Relaxed structures: MgCd4Te5

In MgCd4Te5, every Te atom was replaced by S or Se. Each began in the structure of MgCd4Te5, and the atoms and the lattice relaxed within its symmetry.

MgCd4Te5 (I-4m2), relaxed in optB86b-vdW (VASP):
{"group": "I-4m2", "cell": {"a": 4.627, "c": 32.566}, "sites": [["Cd", "4e", 0, 0, 0.1996], ["Cd", "4e", 0, 0, 0.4011], ["Mg", "2a", 0, 0, 0], ["Te", "2c", 0, 0.5, 0.25], ["Te", "4f", 0, 0.5, 0.0482], ["Te", "4f", 0, 0.5, 0.6493]]}

MgCd4Te5 (I-4m2), relaxed in BEEF-vdW (VASP):
{"group": "I-4m2", "cell": {"a": 4.709, "c": 33.169}, "sites": [["Cd", "4e", 0, 0, 0.1994], ["Cd", "4e", 0, 0, 0.4017], ["Mg", "2a", 0, 0, 0], ["Te", "2c", 0, 0.5, 0.25], ["Te", "4f", 0, 0.5, 0.0475], ["Te", "4f", 0, 0.5, 0.6489]]}

MgCd4Te5 (I-4m2), relaxed in MS2 (VASP):
{"group": "I-4m2", "cell": {"a": 4.603, "c": 32.412}, "sites": [["Cd", "4e", 0, 0, 0.1996], ["Cd", "4e", 0, 0, 0.4009], ["Mg", "2a", 0, 0, 0], ["Te", "2c", 0, 0.5, 0.25], ["Te", "4f", 0, 0.5, 0.0487], ["Te", "4f", 0, 0.5, 0.6494]]}

MgCd4S5 (I-4m2), relaxed in optB86b-vdW (VASP):
{"group": "I-4m2", "cell": {"a": 4.133, "c": 29.088}, "sites": [["Cd", "4e", 0, 0, 0.199], ["Cd", "4e", 0, 0, 0.4031], ["Mg", "2a", 0, 0, 0], ["S", "2c", 0, 0.5, 0.25], ["S", "4f", 0, 0.5, 0.0456], ["S", "4f", 0, 0.5, 0.648]]}

MgCd4S5 (I-4m2), relaxed in BEEF-vdW (VASP):
{"group": "I-4m2", "cell": {"a": 4.186, "c": 29.53}, "sites": [["Cd", "4e", 0, 0, 0.1988], ["Cd", "4e", 0, 0, 0.4036], ["Mg", "2a", 0, 0, 0], ["S", "2c", 0, 0.5, 0.25], ["S", "4f", 0, 0.5, 0.0449], ["S", "4f", 0, 0.5, 0.6476]]}

MgCd4Se5 (I-4m2), relaxed in optB86b-vdW (VASP):
{"group": "I-4m2", "cell": {"a": 4.326, "c": 30.412}, "sites": [["Cd", "4e", 0, 0, 0.1992], ["Cd", "4e", 0, 0, 0.4025], ["Mg", "2a", 0, 0, 0], ["Se", "2c", 0, 0.5, 0.25], ["Se", "4f", 0, 0.5, 0.0464], ["Se", "4f", 0, 0.5, 0.6483]]}

MgCd4Se5 (I-4m2), relaxed in BEEF-vdW (VASP):
{"group": "I-4m2", "cell": {"a": 4.393, "c": 30.936}, "sites": [["Cd", "4e", 0, 0, 0.199], ["Cd", "4e", 0, 0, 0.403], ["Mg", "2a", 0, 0, 0], ["Se", "2c", 0, 0.5, 0.25], ["Se", "4f", 0, 0.5, 0.0457], ["Se", "4f", 0, 0.5, 0.648]]}

MgCd4Se5 (I-4m2), relaxed in MS2 (VASP):
{"group": "I-4m2", "cell": {"a": 4.312, "c": 30.305}, "sites": [["Cd", "4e", 0, 0, 0.1992], ["Cd", "4e", 0, 0, 0.4027], ["Mg", "2a", 0, 0, 0], ["Se", "2c", 0, 0.5, 0.25], ["Se", "4f", 0, 0.5, 0.0464], ["Se", "4f", 0, 0.5, 0.6483]]}
